Relaxed crystal structures

TaNi6Al (P4/mmm), relaxed in r2SCAN:
{"group": "P4/mmm", "cell": {"a": 3.594, "c": 7.097}, "sites": [["Ta", "1a", 0, 0, 0], ["Ni", "1c", 0.5, 0.5, 0], ["Ni", "1d", 0.5, 0.5, 0.5], ["Ni", "4i", 0, 0.5, 0.2541], ["Al", "1b", 0, 0, 0.5]]}

TaNi6Al (Fm-3m), relaxed in r2SCAN:
{"group": "Fm-3m", "cell": {"a": 7.162}, "sites": [["Ta", "4a", 0, 0, 0], ["Al", "4b", 0.5, 0.5, 0.5], ["Ni", "24d", 0, 0.25, 0.25]]}

MgWNi6 (P4/mmm), relaxed in r2SCAN:
{"group": "P4/mmm", "cell": {"a": 3.605, "c": 7.153}, "sites": [["W", "1a", 0, 0, 0], ["Ni", "1c", 0.5, 0.5, 0], ["Ni", "1d", 0.5, 0.5, 0.5], ["Ni", "4i", 0, 0.5, 0.2412], ["Mg", "1b", 0, 0, 0.5]]}

WNi6Be (P4/mmm), relaxed in r2SCAN:
{"group": "P4/mmm", "cell": {"a": 3.538, "c": 6.834}, "sites": [["W", "1a", 0, 0, 0], ["Ni", "1c", 0.5, 0.5, 0], ["Ni", "1d", 0.5, 0.5, 0.5], ["Ni", "4i", 0, 0.5, 0.2604], ["Be", "1b", 0, 0, 0.5]]}

TaNi6Al (P-6m2), relaxed in r2SCAN:
{"group": "P-6m2", "cell": {"a": 5.07, "c": 4.127}, "sites": [["Ta", "1c", "1/3", "2/3", 0], ["Al", "1f", "2/3", "1/3", 0.5], ["Ni", "3j", 0.8365, 0.1635, 0], ["Ni", "3k", 0.1608, 0.8392, 0.5]]}

VNi6Ga (P4/mmm), relaxed in r2SCAN:
{"group": "P4/mmm", "cell": {"a": 3.528, "c": 7.021}, "sites": [["V", "1a", 0, 0, 0], ["Ni", "1c", 0.5, 0.5, 0], ["Ni", "1d", 0.5, 0.5, 0.5], ["Ni", "4i", 0, 0.5, 0.2437], ["Ga", "1b", 0, 0, 0.5]]}

TaNi6Al (P4/mmm), relaxed in r2SCAN:
{"group": "P4/mmm", "cell": {"a": 5.059, "c": 3.583}, "sites": [["Ta", "1a", 0, 0, 0], ["Al", "1c", 0.5, 0.5, 0], ["Ni", "2f", 0, 0.5, 0], ["Ni", "4k", 0.2525, 0.2525, 0.5]]}

TcNi6Ga (P4/mmm), relaxed in PBEsol:
{"group": "P4/mmm", "cell": {"a": 3.536, "c": 7.109}, "sites": [["Tc", "1a", 0, 0, 0], ["Ni", "1c", 0.5, 0.5, 0], ["Ni", "1d", 0.5, 0.5, 0.5], ["Ni", "4i", 0, 0.5, 0.2475], ["Ga", "1b", 0, 0, 0.5]]}

TiNi6Al (P4/mmm), relaxed in PBEsol:
{"group": "P4/mmm", "cell": {"a": 3.55, "c": 7.022}, "sites": [["Ti", "1a", 0, 0, 0], ["Ni", "1c", 0.5, 0.5, 0], ["Ni", "1d", 0.5, 0.5, 0.5], ["Ni", "4i", 0, 0.5, 0.2521], ["Al", "1b", 0, 0, 0.5]]}

MnNi6Al (P4/mmm), relaxed in PBEsol:
{"group": "P4/mmm", "cell": {"a": 3.515, "c": 6.994}, "sites": [["Mn", "1a", 0, 0, 0], ["Ni", "1c", 0.5, 0.5, 0], ["Ni", "1d", 0.5, 0.5, 0.5], ["Ni", "4i", 0, 0.5, 0.2483], ["Al", "1b", 0, 0, 0.5]]}
